Relaxed point defects in SbAs3Te6 (P21/m)

Each is one defect in a periodic cell, named by the atoms that it adds and removes. Nearby atoms may have rearranged, and its site needn't be the most stable one. Unless it was free, the lattice is the bulk crystal's, which may come from another functional.

One Te vacancy (As18Sb6Te35, charge +2), relaxed in r2SCAN+rVV10:
59
Lattice="12.1358 0 -0.0988 0 12.2386 0 -3.7099 0 12.6733" pbc="T T T"
Te 10.525 7.123 0.109
Te 10.539 3.01 0.159
Te 10.553 11.23 0.162
As 7.532 7.145 0.447
As 7.484 3.192 0.724
As 7.501 11.102 0.767
Te 4.856 7.169 1.231
Te 4.795 3.158 1.31
Te 4.795 11.179 1.315
As 10.644 5.089 1.912
As 10.649 9.168 1.918
As 10.525 1.014 2.006
Te 8.041 5.009 2.574
Te 8.031 9.215 2.563
Te 7.974 0.985 2.695
Te 2.008 0.997 3.613
Te 2.036 5.091 3.588
Te 2.019 9.161 3.606
Te 10.728 7.077 4.486
Te -1.328 3.009 4.621
As 3.673 3.037 4.603
As 3.721 7.126 4.625
Te -1.34 11.149 4.613
As 3.657 11.198 4.616
Te 5.784 1.04 5.527
Te 5.773 5.108 5.506
Te 5.772 9.186 5.519
Sb 0.28 0.964 5.934
Sb 0.328 5.047 5.893
Sb 0.292 9.128 5.905
Sb 8.169 3.115 6.641
Sb 8.177 11.281 6.64
Sb 8.111 7.204 6.733
Te 2.587 3.05 6.998
Te 2.639 7.124 7.015
Te 2.582 11.184 7.018
As 4.748 1.036 7.931
As 4.724 5.112 7.909
As 4.722 9.21 7.918
Te 9.754 1.087 7.964
Te 9.752 5.153 8.004
Te 9.748 9.264 8.014
Te 6.371 3.061 8.94
Te 6.372 11.238 8.937
Te 6.336 7.145 8.987
Te 0.371 3.113 9.902
Te 0.359 7.16 9.902
Te 0.361 11.229 9.918
As -2.128 3.143 10.633
As -2.141 11.127 10.645
As -2.159 7.129 10.681
Te 3.563 5.062 11.272
Te 3.572 9.163 11.268
As 0.854 5.137 11.908
As 0.863 9.138 11.903
As 0.81 1.011 12.049
Te -1.788 1.03 12.477
Te -2.006 5.128 12.482
Te -1.996 9.157 12.485

One Sb vacancy (As18Sb5Te36, charge -3), relaxed in r2SCAN+rVV10:
59
Lattice="12.1358 0 -0.0988 0 12.2386 0 -3.7099 0 12.6733" pbc="T T T"
Te 10.486 3.07 0.198
Te 10.481 7.144 0.23
Te 10.496 11.199 0.211
As 7.54 3.077 0.56
As 7.622 7.138 0.586
As 7.545 11.217 0.569
Te 4.828 3.076 1.233
Te 4.832 7.154 1.242
Te 4.84 11.239 1.235
As 10.566 1.027 1.996
As 10.539 5.052 2.099
As 10.534 9.258 2.128
Te 8.012 1.014 2.646
Te 7.948 5.134 2.586
Te 7.945 9.136 2.599
Te 2.051 5.05 3.611
Te 2.042 9.228 3.619
Te 1.98 1.019 3.721
Te 10.733 11.169 4.45
Te 10.703 3.043 4.457
As 3.647 2.924 4.579
Te -1.287 7.087 4.635
As 3.719 7.133 4.642
As 3.637 11.346 4.614
Te 5.826 1.037 5.512
Te 5.825 5.111 5.535
Te 5.823 9.205 5.558
Sb 0.231 4.942 5.87
Sb 0.207 9.248 5.872
Sb 8.233 11.283 6.646
Sb 8.247 3.094 6.663
Sb 8.01 7.181 6.69
Te 2.706 3.004 7.046
Te 2.67 7.138 7.036
Te 2.71 11.268 7.075
As 4.78 1.039 7.933
As 4.667 5.02 7.902
As 4.68 9.262 7.94
Te -2.217 1.062 8.008
Te 9.771 9.227 7.96
Te -2.335 5.154 8.066
Te 6.416 3.077 8.978
Te 6.398 7.136 9.008
Te 6.432 11.235 8.963
Te 0.363 3.07 9.888
Te 0.39 7.154 9.89
Te 0.353 11.235 9.888
As -2.153 3.032 10.619
As -2.157 11.215 10.641
As -2.131 7.134 10.654
Te 3.584 5.046 11.237
Te 3.59 9.217 11.235
Te 3.592 1.006 11.262
As 0.874 1.005 11.919
As 0.885 5.086 11.925
As 0.901 9.171 11.939
Te -2.041 5.107 12.447
Te -2.022 1.019 12.47
Te -2.032 9.166 12.465

One Sb vacancy (As18Sb5Te36, charge -2, atomic moments summing to 0.6 μB), relaxed in r2SCAN+rVV10:
59
Lattice="12.1358 0 -0.0988 0 12.2386 0 -3.7099 0 12.6733" pbc="T T T"
Te 10.482 3.067 0.205
Te 10.475 7.139 0.235
Te 10.493 11.205 0.204
As 7.534 3.074 0.574
As 7.619 7.131 0.592
As 7.539 11.213 0.561
Te 4.823 3.08 1.231
Te 4.833 7.153 1.226
Te 4.838 11.235 1.225
As 10.547 1.023 1.993
As 10.536 5.041 2.109
As 10.538 9.249 2.104
Te 7.948 5.136 2.606
Te 7.953 9.145 2.612
Te 7.997 1.01 2.651
Te 2.04 5.052 3.602
Te 2.042 9.224 3.61
Te 1.939 1.018 3.737
Te 10.716 3.036 4.463
Te 10.722 11.179 4.462
As 3.632 2.94 4.562
Te -1.287 7.102 4.644
As 3.719 7.134 4.64
As 3.632 11.333 4.599
Te 5.84 1.024 5.516
Te 5.818 5.095 5.538
Te 5.824 9.189 5.556
Sb 0.232 4.962 5.877
Sb 0.216 9.256 5.874
Sb 8.264 3.063 6.666
Sb 8.019 7.157 6.695
Sb 8.235 11.257 6.667
Te 2.73 3.02 7.033
Te 2.665 7.146 7.029
Te 2.722 11.289 7.063
As 4.794 1.048 7.936
As 4.682 5.03 7.915
As 4.694 9.28 7.947
Te -2.211 1.039 8.008
Te -2.328 5.137 8.059
Te -2.338 9.211 8.064
Te 6.424 3.084 8.977
Te 6.406 7.149 9.012
Te 6.431 11.244 8.979
Te 0.354 3.063 9.869
Te 0.382 7.155 9.877
Te 0.34 11.245 9.876
As -2.157 3.038 10.63
As -2.14 7.138 10.642
As -2.164 11.223 10.648
Te 3.591 9.212 11.236
Te 3.588 1.011 11.269
Te 3.589 5.053 11.253
As 0.875 1.013 11.922
As 0.883 5.102 11.912
As 0.899 9.171 11.922
Te -2.037 5.109 12.441
Te -2.021 1.021 12.474
Te -2.032 9.163 12.457

One As vacancy (As17Sb6Te36, charge -3), loosely relaxed in r2SCAN+rVV10:
59
Lattice="12.1358 0 -0.0988 0 12.2386 0 -3.7099 0 12.6733" pbc="T T T"
Te 10.463 3.114 0.13
Te 10.462 11.184 0.123
Te 10.452 7.135 0.209
As 7.58 3.059 0.634
As 7.57 11.278 0.647
As 7.53 7.159 0.673
Te 4.827 3.069 1.274
Te 4.8 7.161 1.255
Te 4.836 11.237 1.275
As 10.679 1.047 1.876
As 10.536 9.204 2.022
As 10.522 5.144 2.062
Te 8.179 1.005 2.704
Te 7.962 5.088 2.694
Te 7.983 9.17 2.688
Te 2.038 9.159 3.528
Te 2.103 0.994 3.615
Te 1.989 5.089 3.564
As 3.581 7.098 4.511
Te -1.298 3.004 4.596
Te -1.34 7.074 4.588
Te -1.292 11.158 4.572
As 3.796 2.942 4.718
As 3.834 11.298 4.738
Te 5.78 1.015 5.251
Te 5.775 5.095 5.611
Te 5.796 9.195 5.603
Sb 0.348 0.979 5.888
Sb 0.388 5.009 5.944
Sb 0.434 9.193 5.895
Sb 8.247 7.185 6.584
Sb 7.917 3.052 6.75
Sb 7.938 11.294 6.704
Te 2.595 7.105 6.938
Te 2.586 2.96 7.037
Te 2.58 11.217 7.047
Te 9.75 5.103 7.896
Te 9.783 9.26 7.887
Te 9.687 1.062 7.983
As 4.798 9.214 8.049
As 4.812 5.107 8.06
Te 6.273 3.053 9.014
Te 6.436 7.16 8.958
Te 6.291 11.253 8.974
Te 0.406 3.067 9.91
Te 0.476 7.145 9.883
Te 0.406 11.238 9.899
As -2.082 7.125 10.506
As -2.143 3.036 10.583
As -2.146 11.221 10.553
Te 3.586 1.009 11.323
Te 3.604 5.067 11.335
Te 3.604 9.174 11.325
As 0.878 5.067 11.943
As 0.891 9.201 11.926
As 0.904 1.022 11.997
Te -2.065 9.16 12.344
Te -2.082 1.018 12.403
Te -2.057 5.126 12.369

One interstitial Te atom (As18Sb6Te37, charge -2), loosely relaxed in r2SCAN+rVV10:
61
Lattice="12.1358 0 -0.0988 0 12.2386 0 -3.7099 0 12.6733" pbc="T T T"
Te 10.099 11.178 -0.052
Te 10.301 3.004 0.045
Te 10.325 7.078 0.046
As 7.5 3 0.729
As 7.506 7.16 0.707
As 7.358 11.201 0.76
Te 1.252 11.24 1.262
Te 4.812 3.1 1.426
Te 4.812 7.101 1.407
Te 4.62 11.211 1.457
As 10.575 0.932 1.771
As 10.561 5.06 1.848
As 10.559 9.2 1.752
Te 8.092 0.968 2.721
Te 8.097 5.034 2.724
Te 8.123 9.127 2.736
Te 2.07 5.095 3.534
Te 2.065 1.14 3.651
Te 2.042 9.078 3.676
Te -1.263 2.967 4.502
Te -1.265 7.1 4.514
As 3.759 3.098 4.612
As 3.718 7.118 4.635
Te -1.194 11.157 4.582
As 3.616 11.213 4.641
Te 5.742 1.012 5.449
Te 5.844 5.129 5.505
Te 5.727 9.228 5.463
Sb 0.308 5.04 5.83
Sb 0.324 0.999 5.962
Sb 0.31 9.103 5.995
Sb 8.223 3.059 6.396
Sb 8.252 7.274 6.379
Sb 8.265 11.298 6.431
Te 2.682 3.109 7.032
Te 2.651 7.088 7.046
Te 2.577 11.22 7.116
Te 9.711 5.177 7.716
As 4.772 1.055 7.901
Te 9.729 1.065 7.876
As 4.843 5.129 7.929
As 4.78 9.213 7.918
Te 9.751 9.294 7.871
Te 6.514 3.052 8.823
Te 6.529 7.209 8.811
Te 6.474 11.24 8.781
Te 0.676 3.033 10
Te 0.67 7.156 10.003
As -1.976 7.047 10.241
Te -0.01 11.229 10.24
As -1.958 3.222 10.262
As -2.479 11.251 11.272
Te 3.486 0.921 11.42
Te 3.618 5.06 11.42
Te 3.493 9.17 11.424
As 0.709 1.076 12.111
Te -2.148 5.142 12.051
As 0.948 5.108 12.057
As 0.702 9.121 12.137
Te -2.18 1.677 12.348
Te -2.209 8.611 12.345

One interstitial Te atom (As18Sb6Te37, charge -1, atomic moments summing to 0.6 μB), loosely relaxed in r2SCAN+rVV10:
61
Lattice="12.1358 0 -0.0988 0 12.2386 0 -3.7099 0 12.6733" pbc="T T T"
Te 10.175 11.212 -0.074
Te 10.282 3.04 0.017
Te 10.314 7.112 0.018
As 7.484 3.031 0.694
As 7.507 7.172 0.697
As 7.397 11.209 0.709
Te 1.391 11.128 1.241
Te 4.797 3.107 1.4
Te 4.815 7.117 1.398
Te 4.693 11.223 1.401
As 10.559 9.219 1.736
As 10.551 0.991 1.76
As 10.549 5.089 1.814
Te 8.102 0.974 2.689
Te 8.092 5.056 2.711
Te 8.117 9.142 2.693
Te 2.101 5.086 3.523
Te 2.069 1.089 3.658
Te 2.053 9.108 3.718
Te -1.265 2.976 4.501
Te -1.247 7.095 4.518
As 3.77 3.103 4.614
As 3.751 7.086 4.643
Te -1.223 11.141 4.565
As 3.631 11.206 4.663
Te 5.789 1.035 5.486
Te 5.797 5.123 5.521
Te 5.77 9.207 5.49
Sb 0.346 5.043 5.824
Sb 0.279 0.991 5.937
Sb 0.256 9.101 6
Sb 8.212 3.067 6.466
Sb 8.205 7.255 6.471
Sb 8.208 11.283 6.452
Te 2.672 3.083 7.025
Te 2.643 7.091 7.037
Te 2.635 11.225 7.131
Te 9.808 5.178 7.74
As 4.754 1.048 7.908
Te 9.716 1.056 7.88
As 4.765 9.235 7.926
Te 9.731 9.286 7.89
As 4.801 5.122 7.957
Te 6.46 11.233 8.811
Te 6.501 3.081 8.853
Te 6.508 7.169 8.851
Te 0.602 3.073 9.969
Te 0.639 7.153 9.981
As -1.985 7.015 10.247
Te -0.003 11.231 10.209
As -2.03 3.214 10.306
As -2.456 11.276 11.267
Te 3.487 0.949 11.389
Te 3.6 5.058 11.398
Te 3.503 9.17 11.395
As 0.728 1.07 12.076
Te -2.167 5.147 12.094
As 0.927 5.103 12.054
As 0.719 9.103 12.116
Te -2.191 1.635 12.373
Te -2.202 8.559 12.411

One interstitial Sb atom (As18Sb7Te36, charge +5), loosely relaxed in r2SCAN+rVV10:
61
Lattice="12.1358 0 -0.0988 0 12.2386 0 -3.7099 0 12.6733" pbc="T T T"
Te 10.528 3.062 0.153
Te 10.435 7.121 0.159
Te 10.456 11.245 0.214
As 7.632 3.071 0.567
As 7.625 7.091 0.661
As 7.683 11.319 0.719
Te 4.875 3.082 1.156
Sb 3.682 9.274 1.333
Te 4.884 6.721 1.508
Te 4.939 11.83 1.642
As 10.62 5.083 1.949
As 10.66 1.111 1.995
As 10.599 9.158 2.031
Te 8.058 5.086 2.625
Te 8.099 1.013 2.66
Te 8.053 9.15 2.665
Te 2.04 0.981 3.64
Te 2.052 5.111 3.59
Te 2.084 9.194 3.688
As 3.655 3.03 4.593
As 3.708 7.092 4.641
Te 10.764 7.078 4.567
Te -1.322 11.122 4.65
Te -1.321 2.991 4.69
As 3.731 11.249 4.696
Te 5.766 1.079 5.597
Te 5.78 5.083 5.595
Te 5.841 9.202 5.559
Sb 0.362 5.056 5.904
Sb 0.318 0.948 5.958
Sb -0.321 9.1 6.359
Sb 7.962 7.11 6.587
Sb 7.986 11.292 6.562
Sb 7.977 3.087 6.86
Te 2.62 3.043 7.004
Te 2.667 7.166 7.046
Te 2.713 11.196 7.103
As 4.645 1.003 7.994
As 4.647 5.156 7.99
As 4.743 9.204 7.992
Te 9.489 9.227 8.005
Te -2.36 1.015 8.099
Te -2.349 5.179 8.093
Te 6.372 7.12 8.975
Te 6.395 11.25 8.963
Te 6.314 3.084 9.106
Te 0.421 3.039 9.824
Te 0.374 7.109 9.763
Te 0.363 11.237 9.799
As -2.157 3.033 10.526
As -2.2 6.876 10.466
As -2.205 11.413 10.522
Te 3.71 9.174 11.162
Te 3.654 1.011 11.288
Te 3.647 5.061 11.282
As 1.118 9.154 11.298
As 0.949 4.97 11.808
As 0.965 1.118 11.858
Te -2.041 5.03 12.35
Te -2.294 9.146 12.313
Te -2.034 1.065 12.377

One interstitial Sb atom (As18Sb7Te36, charge +3), loosely relaxed in r2SCAN+rVV10:
61
Lattice="12.1358 0 -0.0988 0 12.2386 0 -3.7099 0 12.6733" pbc="T T T"
Te 10.299 3.07 0.006
Te 10.314 7.118 0
Te 10.194 11.218 -0.027
As 7.391 3.086 0.604
As 7.398 7.127 0.588
As 7.365 11.226 0.593
Te 4.714 3.098 1.244
Te 4.719 7.144 1.234
Te 4.661 11.249 1.248
As 10.345 1.06 1.783
As 10.456 5.101 1.816
As 10.356 9.139 1.771
Sb 0.681 11.207 2.482
Te 7.889 1.015 2.641
Te 7.971 5.086 2.645
Te 7.904 9.133 2.632
Te 2.21 1.08 3.634
Te 2.18 5.085 3.643
Te 2.221 9.113 3.63
Te -1.202 2.978 4.546
Te -1.192 7.096 4.55
Te -1.177 11.152 4.626
As 3.916 3.242 4.823
As 3.89 6.931 4.834
As 4.003 11.235 4.75
Te 5.82 1.06 5.613
Te 5.79 5.098 5.581
Te 5.832 9.175 5.596
Sb 0.337 5.047 5.87
Sb 0.474 1.04 5.969
Sb 0.483 9.056 5.958
Sb 8.486 3.098 6.51
Sb 8.457 7.214 6.526
Sb 8.083 11.267 6.667
Te 2.645 3.06 7.11
Te 2.65 7.099 7.133
Te 2.756 11.207 7.075
Te -2.269 1.044 7.987
As 4.735 1.081 8.032
Te -2.215 5.168 8.027
As 4.745 9.171 8.006
Te -2.252 9.281 7.955
As 4.94 5.129 8.148
Te 6.555 3.09 8.868
Te 6.556 7.146 8.879
Te 6.434 11.239 8.977
Te 0.335 3.08 9.889
Te 0.321 7.172 9.901
Te 0.308 11.243 9.906
As -2.192 3.065 10.591
As -2.198 7.116 10.624
As -2.22 11.195 10.649
Te 3.473 0.991 11.303
Te 3.495 5.071 11.279
Te 3.478 9.163 11.297
As 0.77 1.005 11.927
As 0.785 5.074 11.934
As 0.774 9.162 11.937
Te -2.164 1.038 12.39
Te -2.131 5.095 12.408
Te -2.149 9.159 12.428

One interstitial Sb atom (As18Sb7Te36, charge +4, atomic moments summing to 0.6 μB), loosely relaxed in r2SCAN+rVV10:
61
Lattice="12.1358 0 -0.0988 0 12.2386 0 -3.7099 0 12.6733" pbc="T T T"
Te 10.514 3.066 0.13
Te 10.427 7.126 0.164
Te 10.448 11.237 0.206
As 7.641 3.08 0.563
As 7.609 7.074 0.706
As 7.648 11.322 0.735
Te 4.867 3.104 1.168
Sb 3.678 9.246 1.271
Te 4.923 6.67 1.615
Te 4.97 11.819 1.699
As 10.645 5.087 1.937
As 10.678 1.103 1.972
As 10.594 9.17 2.023
Te 8.092 5.098 2.641
Te 8.13 1.015 2.662
Te 8.053 9.159 2.684
Te 2.034 0.968 3.642
Te 2.047 5.11 3.609
Te 2.079 9.175 3.681
As 3.645 3.014 4.602
As 3.71 7.092 4.641
Te 10.761 7.07 4.564
Te -1.298 2.983 4.663
Te -1.331 11.127 4.655
As 3.724 11.222 4.681
Te 5.753 1.062 5.591
Te 5.777 5.079 5.591
Te 5.83 9.201 5.562
Sb 0.342 5.05 5.921
Sb 0.312 0.942 5.963
Sb -0.289 9.098 6.332
Sb 7.969 7.109 6.575
Sb 7.992 11.299 6.565
Sb 7.99 3.088 6.812
Te 2.618 3.039 7.012
Te 2.67 7.15 7.06
Te 2.701 11.182 7.096
As 4.645 0.993 7.987
As 4.658 5.151 7.984
Te 9.774 5.157 7.96
As 4.729 9.196 7.993
Te 9.507 9.228 7.984
Te -2.355 1.042 8.072
Te 6.379 7.123 8.967
Te 6.396 11.244 8.964
Te 6.332 3.069 9.076
Te 0.357 7.121 9.723
Te 0.371 11.265 9.782
Te 0.447 3.062 9.879
As -2.137 3.046 10.526
As -2.202 6.91 10.464
As -2.202 11.415 10.491
Te 3.689 9.181 11.182
Te 3.652 1.018 11.321
Te 3.653 5.078 11.309
As 1.094 9.167 11.253
As 0.958 1.13 11.938
As 0.943 4.994 11.889
Te -2.366 9.167 12.217
Te -2.046 1.055 12.37
Te -2.037 5.059 12.358

One interstitial As atom (As19Sb6Te36, charge +5), loosely relaxed in r2SCAN+rVV10:
61
Lattice="12.1358 0 -0.0988 0 12.2386 0 -3.7099 0 12.6733" pbc="T T T"
Te 10.517 3.045 0.169
Te 10.441 7.101 0.162
Te 10.433 11.223 0.196
As 7.611 3.05 0.586
As 7.633 7.115 0.628
As 7.671 11.269 0.689
Te 4.877 3.075 1.181
Te 4.829 6.932 1.362
As 3.581 9.314 1.426
Te 4.858 11.684 1.579
As 10.619 1.085 2.003
As 10.576 5.059 1.974
As 10.583 9.142 2.017
Te 8.013 5.061 2.625
Te 8.062 0.996 2.658
Te 8.036 9.133 2.662
Te 2.039 0.983 3.635
Te 2.054 5.109 3.574
Te 2.118 9.208 3.635
As 3.649 3.037 4.576
As 3.735 7.092 4.596
Te -1.323 2.983 4.686
Te -1.355 7.084 4.662
Te -1.285 11.105 4.655
As 3.751 11.261 4.674
Te 5.781 1.089 5.594
Te 5.792 5.091 5.586
Te 5.849 9.209 5.555
Sb 0.366 5.057 5.896
Sb 0.326 0.948 5.965
Sb -0.32 9.088 6.388
Sb 7.971 7.12 6.587
Sb 7.993 11.299 6.56
Sb 7.998 3.097 6.876
Te 2.632 3.054 6.996
Te 2.675 7.179 6.989
Te 2.708 11.194 7.072
As 4.644 1.017 7.987
As 4.646 5.169 7.976
As 4.746 9.212 7.978
Te 9.49 9.237 8.017
Te -2.367 1.016 8.119
Te -2.342 5.21 8.118
Te 6.373 7.131 8.966
Te 6.395 11.261 8.95
Te 6.3 3.096 9.101
Te 0.428 3.036 9.844
Te 0.43 7.118 9.795
Te 0.39 11.241 9.822
As -2.155 3.035 10.536
As -2.155 6.89 10.472
As -2.165 11.395 10.559
Te 3.703 9.158 11.187
Te 3.644 0.986 11.282
Te 3.651 5.047 11.286
As 1.088 9.134 11.399
As 0.957 4.968 11.823
As 0.957 1.103 11.856
Te -2.028 5.037 12.35
Te -2.036 1.073 12.386
Te -2.166 9.163 12.398

One interstitial As atom (As19Sb6Te36, charge +3), relaxed in r2SCAN+rVV10:
61
Lattice="12.1358 0 -0.0988 0 12.2386 0 -3.7099 0 12.6733" pbc="T T T"
Te 10.453 3.076 0.086
Te 10.448 7.125 0.066
Te 10.389 11.241 0.115
As 7.74 11.212 0.527
As 7.567 3.089 0.678
As 7.566 7.121 0.673
Te 4.865 3.095 1.284
Te 4.857 7.146 1.274
As 2.196 11.149 1.392
Te 4.797 11.245 1.352
As 10.588 5.11 1.859
As 10.601 9.095 1.919
As 10.597 1.143 1.953
Te 8.089 1.018 2.669
Te 8.074 5.08 2.664
Te 8.097 9.137 2.664
Te 2.098 5.095 3.545
Te 2.047 1.05 3.653
Te 2.04 9.186 3.656
Te 10.768 11.176 4.462
Te -1.322 3.034 4.594
As 3.759 3.099 4.602
Te -1.305 7.07 4.577
As 3.768 7.063 4.608
As 3.616 11.194 4.659
Te 5.742 5.129 5.547
Te 5.844 9.205 5.54
Te 5.866 1.08 5.56
Sb 0.175 0.983 5.948
Sb 0.406 5.064 5.854
Sb 0.094 9.151 5.973
Sb 8.036 7.201 6.618
Sb 8.116 11.254 6.564
Sb 7.977 3.043 6.676
Te 2.658 3.049 6.994
Te 2.65 7.154 6.986
Te 2.66 11.231 7.081
As 4.71 1.016 7.945
Te 9.735 1.078 7.888
As 4.739 9.234 7.947
Te 9.738 9.22 7.884
As 4.645 5.136 7.965
Te -2.318 5.17 8.132
Te 6.384 7.146 8.946
Te 6.41 11.23 8.932
Te 6.358 3.103 9
Te 0.546 3.059 9.915
Te 0.517 7.157 9.921
Te 0.43 11.25 9.905
As -2.017 3.191 10.372
As -2.044 6.875 10.36
As -2.131 11.233 10.456
Te 3.598 1.003 11.318
Te 3.633 5.08 11.336
Te 3.594 9.145 11.323
As 0.931 1.053 11.921
As 0.912 9.092 11.909
As 0.949 5.081 12.007
Te -2.165 0.986 12.319
Te -2.042 5.052 12.3
Te -2.146 9.201 12.314

One interstitial As atom (As19Sb6Te36, charge +4, atomic moments summing to 0.6 μB), relaxed in r2SCAN+rVV10:
61
Lattice="12.1358 0 -0.0988 0 12.2386 0 -3.7099 0 12.6733" pbc="T T T"
Te 10.495 3.059 0.133
Te 10.437 7.124 0.155
Te 10.435 11.221 0.181
As 7.613 3.072 0.584
As 7.603 7.096 0.675
As 7.635 11.286 0.726
Te 4.868 3.109 1.202
As 3.627 9.265 1.291
Te 4.876 6.818 1.481
Te 4.911 11.687 1.628
As 10.602 5.076 1.944
As 10.634 1.082 1.963
As 10.579 9.16 2.007
Te 8.056 5.082 2.645
Te 8.094 1.015 2.669
Te 8.04 9.146 2.684
Te 2.036 0.981 3.641
Te 2.056 5.105 3.591
Te 2.138 9.187 3.583
As 3.648 3.021 4.594
As 3.734 7.104 4.602
Te -1.298 11.124 4.65
Te -1.298 2.987 4.658
Te -1.357 7.077 4.653
As 3.732 11.223 4.652
Te 5.78 1.073 5.593
Te 5.803 5.088 5.583
Te 5.834 9.206 5.559
Sb 0.357 5.057 5.906
Sb 0.311 0.951 5.965
Sb -0.284 9.095 6.343
Sb 7.984 7.11 6.586
Sb 8.01 11.308 6.574
Sb 8.01 3.093 6.815
Te 2.63 3.049 7.01
Te 2.674 7.172 7.008
Te 2.696 11.18 7.064
As 4.647 1.002 7.979
As 4.666 5.157 7.969
As 4.729 9.208 7.974
Te 9.524 9.236 7.997
Te -2.359 1.034 8.088
Te -2.344 5.182 8.083
Te 6.38 7.133 8.965
Te 6.4 11.249 8.958
Te 6.323 3.081 9.065
Te 0.392 7.125 9.775
Te 0.434 3.037 9.879
Te 0.397 11.255 9.855
As -2.145 3.036 10.538
As -2.179 6.92 10.475
As -2.177 11.382 10.551
Te 3.67 9.171 11.221
Te 3.635 1.002 11.323
Te 3.645 5.07 11.307
As 1.065 9.148 11.372
As 0.944 1.113 11.95
As 0.939 4.986 11.885
Te -2.276 9.171 12.319
Te -2.054 1.06 12.396
Te -2.036 5.056 12.355

One interstitial As atom (As19Sb6Te36, charge +2, atomic moments summing to 0.5 μB), relaxed in r2SCAN+rVV10:
61
Lattice="12.1358 0 -0.0988 0 12.2386 0 -3.7099 0 12.6733" pbc="T T T"
Te 10.45 3.072 0.073
Te 10.437 7.115 0.062
Te 10.42 11.215 0.104
As 7.73 11.233 0.532
As 7.566 3.089 0.666
As 7.554 7.122 0.667
Te 4.859 3.095 1.283
Te 4.846 7.135 1.276
As 2.196 11.216 1.427
Te 4.833 11.225 1.4
As 10.614 1.13 1.931
As 10.584 5.106 1.858
As 10.597 9.095 1.906
Te 8.106 1.009 2.657
Te 8.072 5.075 2.658
Te 8.097 9.138 2.663
Te 2.079 5.09 3.546
Te 2.045 1.056 3.658
Te 2.036 9.161 3.671
Te 10.786 11.154 4.47
Te -1.321 3.013 4.573
As 3.774 3.103 4.596
Te -1.305 7.063 4.587
As 3.734 7.083 4.602
As 3.671 11.21 4.679
Te 5.814 1.044 5.536
Te 5.754 5.127 5.537
Te 5.805 9.203 5.527
Sb 0.175 0.967 5.95
Sb 0.384 5.044 5.85
Sb 0.151 9.137 5.977
Sb 8.048 3.092 6.636
Sb 8.088 7.203 6.634
Sb 8.101 11.26 6.567
Te 2.667 3.045 6.98
Te 2.638 7.124 6.992
Te 2.632 11.215 7.076
As 4.703 1.021 7.93
Te 9.732 1.077 7.87
As 4.671 5.12 7.943
As 4.718 9.218 7.936
Te 9.732 9.233 7.895
Te -2.346 5.157 8.127
Te 6.382 7.146 8.935
Te 6.388 11.224 8.923
Te 6.382 3.082 8.952
Te 0.539 3.034 9.921
Te 0.504 7.178 9.93
Te 0.417 11.241 9.931
As -2.033 3.205 10.342
As -2.06 6.957 10.393
As -2.138 11.242 10.503
Te 3.603 1.004 11.319
Te 3.628 5.077 11.333
Te 3.583 9.152 11.325
As 0.933 1.057 11.942
As 0.91 9.112 11.93
As 0.937 5.086 11.997
Te -2.059 5.068 12.264
Te -2.118 1.007 12.372
Te -2.139 9.223 12.362

Te in place of one As atom (As17Sb6Te37, charge +1), relaxed in r2SCAN+rVV10:
60
Lattice="12.1358 0 -0.0988 0 12.2386 0 -3.7099 0 12.6733" pbc="T T T"
Te 10.438 3.069 0.114
Te 10.442 7.14 0.096
Te 10.43 11.21 0.116
As 7.556 7.154 0.605
As 7.576 3.121 0.656
As 7.574 11.186 0.663
Te 4.83 7.16 1.268
Te 4.858 3.184 1.35
Te 4.852 11.147 1.357
As 10.565 1.033 1.926
As 10.588 5.127 1.91
As 10.585 9.173 1.912
Te 8.052 1.003 2.668
Te 8.064 5.093 2.658
Te 8.059 9.161 2.653
Te 2.048 1.009 3.615
Te 2.044 5.091 3.623
Te 2.044 9.172 3.627
Te -1.324 3.001 4.598
As 3.697 3.041 4.633
Te -1.332 7.079 4.605
As 3.7 7.123 4.641
Te -1.326 11.157 4.598
As 3.696 11.208 4.637
Te 5.79 1.036 5.532
Te 5.785 5.113 5.542
Te 5.784 9.195 5.546
Sb 0.277 0.968 5.912
Sb 0.282 5.047 5.913
Sb 0.28 9.125 5.915
Sb 8.143 3.108 6.641
Sb 8.143 11.276 6.632
Sb 8.105 7.191 6.656
Te 2.642 3.043 7.036
Te 2.641 7.128 7.041
Te 2.644 11.212 7.043
As 4.728 1.035 7.937
As 4.719 5.111 7.942
As 4.72 9.2 7.947
Te 9.754 1.08 7.958
Te 9.75 5.164 7.958
Te 9.744 9.236 7.958
Te 6.391 3.071 8.942
Te 6.393 11.233 8.936
Te 6.379 7.149 8.956
Te 0.351 3.159 9.858
Te 0.383 7.162 9.933
Te 0.334 11.156 9.851
As -2.179 3.111 10.616
As -2.188 11.161 10.621
As -2.158 7.135 10.655
Te 3.72 1.001 11.318
Te 3.59 5.089 11.311
Te 3.59 9.156 11.308
Te 0.883 1.012 11.965
As 0.882 5.134 11.962
As 0.882 9.129 11.959
Te -2.16 1.033 12.406
Te -2.055 5.118 12.462
Te -2.055 9.172 12.461
